Relaxed structures: amorphous Si48Te52 oxide

A learned potential made each cell by melting and quenching, and DFT then relaxed it at 0 K.

A cell of the glass, with its volume free (O66Si16Te17), relaxed in r2SCAN+rVV10:
99
Lattice="11.2458 0 0 0 11.2458 0 0 0 11.2458" pbc="T T T"
O 7.674 9.629 0.011
O 0.278 1.456 0.134
O 3.902 6.018 0.157
O 4.418 8.625 0.239
O 10.006 10.328 0.317
O 6.702 2.359 0.426
O 8.88 6.466 0.364
O 1.966 10.627 0.507
Si 7.447 5.788 0.749
Te 10.647 7.491 0.824
O 4.369 1.109 0.898
O 6.281 6.929 0.871
Si 4.703 7.198 0.964
Te 10.248 0.656 1.333
Si 5.342 2.313 1.32
O 4.611 3.774 1.26
Te 2.887 4.576 1.33
O 0.349 5.969 1.444
Te 6.867 10.381 1.559
O 1.056 8.46 1.702
Si 1.476 9.991 1.91
O 7.589 4.8 2.001
O 2.123 2.852 2.144
O 4.113 7.178 2.475
O 0.24 10.918 2.465
O 8.395 10.9 2.468
O 6.55 8.854 2.613
O 10 7.513 2.664
O 5.774 2.006 2.858
O 2.713 10.082 2.984
O 11.161 2.255 3.484
Si 1.552 2.487 3.606
O 8.44 3.307 3.643
O 10.593 4.767 3.567
Te 0.125 6.426 3.582
O 6.8 6.413 3.563
Si 7.496 4.87 3.665
Si 6.768 7.935 3.962
O 2.149 1.102 4.164
Si 5.519 2.721 4.298
Te 3.637 7.458 4.305
Si 2.922 10.962 4.341
O 6.195 4.157 4.359
O 3.955 2.876 4.645
O 4.52 11.054 4.649
Te 9.917 3.078 4.722
O 1.618 3.737 4.687
Te 9.077 10.566 4.724
O 3.692 5.687 4.76
O 8.102 8.31 4.788
O 7.167 10.648 4.801
O 5.354 8.119 4.851
O 9.248 1.179 5.028
O 8.488 5.328 4.995
O 10.58 7.14 5.288
O 6.147 1.712 5.436
Si 5.89 0.113 5.48
O 2.194 10.128 5.524
Te 2.934 3.984 6.044
Te 8.932 6.764 6.151
O 1.532 5.39 6.643
O 9.458 10.196 6.598
O 2.571 7.9 6.821
O 5.774 10.808 6.98
O 1.917 2.554 7.056
O 9.806 5.342 7.255
O 11.104 0.903 7.44
Te 2.47 9.749 7.442
O 0.611 9.576 7.612
Si 10.567 10.628 7.719
O 6.357 4.848 7.947
Te 1.947 6.519 8.099
Si 1.001 1.825 8.184
Te 5.94 2.774 8.211
O 3.595 5.7 8.333
Si 6.117 10.776 8.577
O 9.628 7.516 8.869
O 1.896 0.745 9.013
O 7.652 10.618 8.965
O 5.603 1.023 9.086
O 7.618 2.717 9.082
Te 9.333 5.737 9.122
O 5.366 9.4 9.08
O 0.271 2.922 9.169
O 10.028 10.436 9.197
O 2.809 8.603 9.285
Te 5.429 5.527 9.463
O 4.868 3.626 9.59
O 11.053 5.344 9.925
Si 4.059 9.301 10.057
Si 8.765 10.567 10.245
O 3.822 10.88 10.168
Si 7.967 2.41 10.662
O 6.903 4.947 10.685
O 8.567 0.895 10.798
Te 2.717 0.933 10.935
O 2.188 3.999 10.943
O 9.226 3.366 10.989
Te 0.022 3.584 10.957

A cell of the glass, with its volume free (O66Si16Te17), relaxed in r2SCAN+rVV10:
99
Lattice="11.5145 0 0 0 11.5145 0 0 0 11.5145" pbc="T T T"
O 8.844 2.088 0.296
O 4.714 3.795 0.411
O 1.958 5.364 0.388
Te 4.878 5.774 0.398
O 11.448 7.218 0.627
O 6.702 6.109 0.7
Si 9.905 3.183 0.83
Te 7.168 1.331 0.996
O 9.122 4.583 1.027
Te 4.017 9.668 0.964
Si 9.894 11.027 1.04
O 10.183 9.456 1.05
O 8.251 11.241 1.172
O 2.296 2.779 1.401
O 3.193 8.085 1.515
Si 11.04 8.296 1.803
Te 1.473 4.708 2.086
O 10.64 2.727 2.206
O 6.01 0.251 2.288
O 10.522 0.137 2.394
O 7.576 2.376 2.549
O 0.86 8.968 2.464
O 3.325 4.905 2.616
O 5.902 8.95 2.583
Te 8.52 6.34 2.935
O 10.064 7.618 2.873
O 1.141 6.373 3.008
Si 10.979 1.467 3.167
Te 6.645 10.372 3.433
O 1.038 1.385 3.525
O 5.201 3.127 3.492
O 7.156 4.892 3.474
Te 2.202 8.059 3.488
Si 6.816 3.345 3.64
O 3.013 9.982 3.656
O 9.789 5.173 3.761
Si 3.944 4.069 3.859
O 2.725 3.2 4.465
O 8.062 7.311 4.533
O 10.168 1.661 4.574
Si 1.967 1.793 4.787
O 5.328 10.81 4.777
O 4.402 5.228 4.865
Si 3.683 10.699 4.929
O 0.949 8.418 5.009
O 3.108 0.694 5.086
O 7.28 2.824 5.119
Te 10.689 4.895 5.484
Si 7.957 6.722 6.042
O 1.017 2.089 6.066
O 4.453 7.55 6.112
Si 4.932 6.004 6.158
O 6.55 5.954 6.223
O 9.167 5.66 6.34
O 3.421 9.925 6.342
O 0.214 6.25 6.412
Te 10.574 1.492 6.477
Si 0.719 7.807 6.477
O 8.579 0.91 6.664
Te 6.915 1.75 6.656
O 10.147 3.311 6.784
O 8.015 7.977 7.055
Si 3.566 8.496 7.098
O 2.113 7.82 7.329
O 11.159 8.712 7.28
O 4.379 5.227 7.454
Te 3.384 3.145 7.697
O 7.236 3.064 7.882
O 3.269 1.334 8.302
O 4.259 8.629 8.542
O 2.049 3.928 8.638
Si 7.958 8.193 8.671
Te 6.076 4.705 8.849
Si 10.87 9.242 8.785
O 11.104 10.853 8.8
O 10.529 1.852 9.074
O 4.821 3.261 9.088
O 6.777 9.219 9.068
O 9.342 8.861 9.166
O 7.634 6.759 9.339
Te 11.075 3.908 9.392
O 9.316 4.529 9.561
Si 5.261 9.37 9.591
O 4.905 10.937 9.687
Te 2.914 11.46 9.688
O 0.07 5.901 9.825
Si 11.217 0.592 9.85
O 0.376 8.622 9.86
O 4.847 5.836 10.031
O 1.231 0.99 10.219
O 7.068 4.303 10.519
Te 1.193 7.081 10.719
Te 8.375 5.684 10.939
O 3.692 1.129 11.112
O 5.041 8.704 11.094
O 10.478 0.135 11.209
Te 3.049 2.938 11.233
O 11.154 3.403 11.273
O 2.621 10.12 11.287

A cell of the glass, with its volume free (O68Si16Te18), relaxed in r2SCAN+rVV10:
102
Lattice="11.4729 0 0 0 11.4729 0 0 0 11.4729" pbc="T T T"
Te 9.305 0.021 0.015
O 1.602 2.8 0.089
O 7.676 8.196 0.102
O 2.19 5.356 0.195
Te 5.74 2.809 0.266
Te 3.367 6.931 0.313
O 6.99 10.919 0.374
O 2.945 8.822 0.509
O 9.166 1.916 0.68
Si 2.635 3.853 0.717
Te 11.218 2.348 0.805
O 8.385 4.292 1.007
Si 3.59 0.348 1.342
O 4.659 1.536 1.346
O 2.003 0.745 1.747
O 5.51 8.834 1.715
O 5.934 5.124 1.931
O 2.8 3.876 2.32
Te 7.682 5.44 2.334
O 2.969 6.82 2.271
O 3.694 10.77 2.597
Te 1.691 10.79 3.037
O 11.246 4.181 3.084
O 9.988 7.86 3.131
O 7.503 8.524 3.241
Si 6.069 9.297 3.154
O 0.063 0.469 3.278
O 9.35 10.488 3.279
O 6.359 10.876 3.308
O 8.068 4.046 3.584
Te 3.652 5.499 3.592
Si 8.96 8.969 3.749
O 9.364 1.627 3.955
Te 1.117 3.369 3.97
Si 10.139 0.205 4.055
O 6.736 1.84 4.08
Te 0.082 7.3 4.184
Si 8.133 2.612 4.33
O 5.171 8.889 4.447
O 1.996 5.037 4.481
Si 6.321 0.361 4.596
O 2.181 0.1 4.711
O 0.321 9.12 4.788
O 4.497 3.627 4.949
O 3.592 6.898 4.99
O 4.824 0.429 5.23
O 8.921 9.007 5.366
O 6.217 6.746 5.538
Si 4.914 7.688 5.519
O 10.682 6.617 5.607
O 10.461 11.309 5.627
Si 3.352 0.23 5.82
O 0.169 3.251 5.758
O 7.323 11.39 5.779
O 8.242 2.992 5.893
Te 10.455 9.585 6.548
O 3.055 1.68 6.558
Te 4.499 3.034 6.648
Te 7.705 5.824 6.578
O 3.225 10.524 6.897
O 4.619 8.34 6.997
Te 0.331 1.943 7.144
O 3.123 4.244 7.202
Te 7.132 10.034 7.293
Si 8.675 3.019 7.442
O 8.09 7.321 7.579
O 10.021 2.154 7.74
O 6.211 5.085 7.655
O 2.11 8.218 7.685
Si 3.422 9.154 7.739
O 8.941 10.335 7.653
O 8.827 4.572 7.875
O 0.042 10.653 8.064
O 6.33 0.011 8.283
O 7.457 2.353 8.271
O 1.257 5.81 8.382
O 0.993 3.073 8.472
Si 1.368 7.375 8.866
Te 2.423 4.437 8.989
O 11.463 8.187 9.133
Si 7.033 1.127 9.24
Si 5.81 5.391 9.253
O 4.196 5.564 9.27
O 7.127 9.275 9.274
O 3.713 9.527 9.303
Si 11.447 9.835 9.469
O 6.566 6.754 9.715
Te 8.275 7.708 9.717
O 8.432 0.68 9.919
O 5.811 1.613 10.227
O 2.259 7.371 10.198
O 6.349 4.228 10.271
O 10.098 10.024 10.326
O 1.324 10.144 10.322
O 9.181 5.952 10.527
Te 8.955 4.133 10.65
Si 2.854 9.85 10.68
O 11.123 0.863 11.06
O 10.797 3.88 11.166
O 3.581 11.161 11.323
O 4.067 3.618 11.387
Te 6.152 9.364 11.382

A cell of the glass, with its volume free (O66Si16Te17), relaxed in r2SCAN+rVV10:
99
Lattice="11.2773 0 0 0 11.2773 0 0 0 11.2773" pbc="T T T"
Si 10.704 0.082 0.038
O 5.255 5.348 0.197
O 10.179 9.868 0.342
O 0.938 7.55 0.472
O 5.571 1.631 0.91
O 3.106 6.662 0.929
O 5.403 7.967 1.132
Si 8.81 6.098 1.187
Si 4.715 6.508 1.234
O 10.793 0.923 1.424
O 9.513 7.508 1.448
O 9.867 4.923 1.511
O 2.171 2.135 1.569
Te 6.603 0.184 1.717
O 1.223 4.864 1.736
Si 9.9 9.047 1.718
O 4.936 10.535 1.68
O 2.7 9.302 1.832
Te 2.869 3.767 1.89
O 7.429 5.974 2.022
Te 1.509 7.887 2.27
Si 11.085 4.61 2.541
O 0.03 9.056 2.568
O 8.754 9.736 2.599
O 4.88 5.9 2.727
Si 10.719 1.515 2.912
O 11.103 3.069 3.006
Te 4.349 9.259 3
O 9.171 1.478 3.363
O 6.601 1.11 3.481
Te 6.598 5.259 3.591
O 6.357 9.692 3.587
O 2.706 3.842 3.826
O 11.08 5.578 3.861
O 3.787 10.875 3.881
O 0.346 0.636 3.992
O 8.607 4.76 4.071
Si 7.998 0.996 4.339
O 2.24 8.699 4.427
Te 7.889 9.013 4.413
O 6.684 6.743 4.656
O 3.205 6.274 5.045
O 8.39 10.817 4.963
Si 3.077 4.665 5.182
Te 9.815 5.137 5.417
Si 3.749 11.269 5.429
O 4.193 1.534 5.568
O 7.95 1.957 5.646
Te 1.678 7.419 5.618
O 4.558 4.123 5.719
O 9.558 6.996 5.756
Te 0.456 0.41 5.877
O 2.219 11.085 6.021
O 0.869 2.232 6.095
O 0.143 8.96 6.115
O 1.979 4.332 6.316
O 7.009 8.974 6.25
O 4.725 10.354 6.311
Si 4.554 2.732 6.58
O 8.155 4.761 6.749
Si 7.375 1.682 7.136
Si 6.126 10.041 7.079
O 2.677 8.112 7.156
O 6.943 0.142 7.346
O 5.994 2.539 7.272
Si 1.707 2.99 7.368
Te 6.79 5.833 7.399
Te 10.272 8.13 7.369
O 3.377 2.844 7.695
O 0.001 6.601 7.778
O 8.514 2.046 8.221
O 1.467 1.48 8.356
O 0.827 3.889 8.453
O 8.065 6.871 8.474
O 5.69 9.444 8.503
O 0.319 9.037 8.789
O 6.428 4.686 8.862
Te 2.159 8.821 8.862
Te 10.627 4.856 9.09
O 2.39 7.114 9.637
O 5.802 7.084 9.705
Si 8.903 2.111 9.82
Te 4.438 4.922 9.803
Si 7.43 7.079 9.987
O 3.609 0.547 10.133
O 9.988 3.29 10.113
Te 5.679 1.503 10.243
Te 2.046 1.565 10.204
O 9.674 0.748 10.261
O 4.515 3.134 10.38
Te 5.563 9.099 10.412
O 0.265 5.62 10.498
O 7.454 8.616 10.577
O 0.94 0.053 10.66
O 7.521 2.259 10.651
O 2.62 4.822 10.7
O 6.378 10.894 10.801
O 8.319 6.077 10.899
Si 1.798 6.281 11.001

A cell of the glass, with its volume free (O66Si16Te17), relaxed in r2SCAN+rVV10:
99
Lattice="11.4252 0 0 0 11.4252 0 0 0 11.4252" pbc="T T T"
O 9.908 9.99 0.015
O 11.332 5.759 0.082
O 0.825 11.287 0.173
O 7.29 4.929 0.301
O 8.672 7.897 0.61
O 3.298 2.483 0.712
O 5.694 10.259 0.678
O 9.948 3.721 0.917
O 1.149 3.833 1.326
O 0.767 7.918 1.424
Te 4.867 0.35 1.453
Te 8.11 3.682 1.498
O 3.143 10.895 1.481
Si 1.586 11.329 1.604
Si 2.224 2.788 1.91
Te 11.126 4.893 1.886
O 7.447 0.832 2.067
O 6.387 7.397 2.217
O 1.497 1.386 2.251
Te 8.404 7.856 2.461
O 7.68 9.606 2.6
O 0.848 10.307 2.611
O 8.602 5.05 2.735
Te 4.651 7.927 2.691
Si 0.327 8.788 2.725
O 4.029 6.18 2.783
O 10.162 8.802 2.933
O 3.1 3.304 3.138
Te 8.45 11.26 3.196
O 4.981 11.018 3.315
O 10.808 3.577 3.517
O 1.744 5.45 3.872
O 1.154 8.169 4.012
O 8.404 2.644 4.301
Te 3.521 4.767 4.36
O 10.647 6.193 4.508
O 4.928 8.289 4.547
Si 5.686 0.21 4.62
O 5.876 1.85 4.665
Te 9.537 4.286 4.703
O 7.249 11.087 4.699
Te 0.914 6.65 5.143
Si 7.165 2.567 5.37
O 3.308 6.452 5.606
O 2.424 3.816 5.717
O 6.798 4.074 5.83
O 4.828 11.273 5.937
Si 4.402 7.609 5.967
O 10.504 3.469 6.265
O 7.779 1.682 6.588
O 5.719 7.047 6.682
O 3.515 8.761 6.747
O 9.765 10.251 7.012
O 11.175 0.954 7.057
O 3.249 1.659 7.081
O 1.008 9.962 7.098
Si 2.599 3.145 7.165
Si 4.379 0.536 7.337
O 7.964 6.061 7.354
Si 11.047 2.526 7.456
Te 6.265 5.137 7.487
O 10.058 7.642 7.488
Te 8.359 9.095 7.596
O 7.152 10.633 7.554
Si 11.156 10.86 7.624
Si 7.229 0.807 7.819
O 1.122 3.029 7.858
O 5.674 1.288 8.027
O 1.542 7.25 7.967
O 3.48 4.089 8.16
Te 2.298 8.978 8.199
Te 9.595 6.1 8.41
O 3.91 10.858 8.419
O 7.328 3.874 8.666
O 10.122 2.731 8.79
O 3.903 6.745 8.959
O 8.167 0.976 9.101
O 11.23 10.884 9.24
Te 2.305 5.717 9.29
O 8.775 9.403 9.408
O 6.289 8.28 9.503
O 6.112 5.594 9.679
Si 9.147 2 9.871
O 8.869 6.937 9.891
Te 5.271 10.429 10.058
Te 3.767 2.859 10.318
Si 6.882 4.138 10.262
Te 5.131 7.206 10.43
O 11.056 8.082 10.409
O 4.013 9.056 10.412
O 8.159 2.975 10.729
O 5.583 3.156 10.701
O 3.293 4.693 10.713
O 2.053 7.049 10.728
Si 9.455 8.508 10.665
O 4.385 0.57 10.82
Si 10.835 11.148 10.805
O 10.057 1.151 10.902
Si 0.581 7.228 11.393

A cell of the glass, with its volume free (O68Si16Te18), relaxed in r2SCAN+rVV10:
102
Lattice="11.4436 0 0 0 11.4436 0 0 0 11.4436" pbc="T T T"
O 7.536 10.121 0.159
O 4.887 10.96 0.181
Te 5.788 9.299 0.268
O 10.1 10.412 0.256
Si 0.071 11.246 0.264
Te 9.21 4.593 0.403
O 8.974 7.427 0.361
O 3.113 8.671 0.494
O 2.641 4.763 0.72
O 1.072 2.645 0.789
O 9.442 2.715 0.799
Si 4.052 5.529 0.823
Si 8.75 10.445 1.192
Te 5.274 2.567 1.447
O 5.159 4.475 1.517
O 0.36 0.223 1.784
O 4.023 6.826 1.796
O 8.599 0.428 1.873
O 1.526 7.17 1.921
Si 8.994 7.656 1.979
Si 8.671 2.038 2.066
O 7.071 2.463 2.132
Si 2.814 8.142 2.085
O 5.729 9.268 2.111
Te 1.755 3.606 2.194
O 8.89 9.265 2.295
O 0.345 4.932 2.396
O 1.822 9.572 2.421
O 8.728 4.467 2.548
O 7.717 6.9 2.623
O 10.365 7.115 2.632
Si 0.394 6.51 2.819
O 2.882 0.783 2.923
Te 1.405 11.13 3.342
O 4.826 2.701 3.406
O 9.461 2.16 3.481
O 0.61 2.57 3.561
Te 7.388 5.138 3.643
O 3.562 8.42 3.571
Te 5.354 7.853 3.756
O 0.85 6.824 4.348
Te 4.372 1.138 4.421
Si 10.698 2.734 4.387
O 5.95 9.355 4.733
O 10.43 4.227 4.984
O 8.395 6.029 5.008
O 7.725 3.659 5.152
O 2.91 10.71 5.169
O 3.108 2.193 5.332
Te 7.474 1.79 5.463
O 5.021 6.904 5.547
O 10.719 1.748 5.688
Si 0.432 7.221 5.842
O 5.645 1.972 5.852
Si 9.547 5.245 5.881
Te 7.699 9.294 5.879
O 0.188 8.827 6.083
O 10.493 6.524 6.237
O 7.15 10.972 6.472
O 1.589 6.653 6.84
O 1.915 3.968 6.946
O 1.547 1.162 6.992
Si 5.187 7.676 6.963
O 4.138 8.914 6.969
Te 2.779 10.203 6.952
Si 11.355 1.258 7.092
O 6.733 8.242 7.136
O 8.179 1.87 7.219
O 10.946 11.138 7.223
Te 2.999 2.388 7.32
O 9.178 9.213 7.281
Si 10.755 9.534 7.313
O 9.205 4.743 7.395
O 3.919 0.156 7.564
Si 1.626 5.337 7.794
O 11.007 2.207 8.338
O 4.96 6.768 8.278
O 0.196 5.147 8.526
Te 7.598 0.434 8.611
O 6.005 1.594 8.561
Si 10.029 5.167 8.732
O 11.343 8.948 8.714
O 4.978 4.153 8.868
O 2.735 5.563 8.934
Si 4.348 5.586 9.21
O 9.594 6.65 9.236
O 5.993 10.608 9.273
O 2.201 2.195 9.38
Te 6.771 3.257 9.541
O 3.353 9.9 9.506
Te 4.408 0.099 9.714
O 9.672 4.13 9.922
O 8.021 1.685 10.013
Te 0.514 2.653 10.075
Te 9.921 8.27 10.173
Te 1.942 8.738 10.422
O 11.289 0.969 10.615
O 4.546 5.995 10.777
O 5.665 2.615 10.944
O 1.253 10.373 11.024
O 0.082 7.875 11.081
O 7.445 4.514 11.348
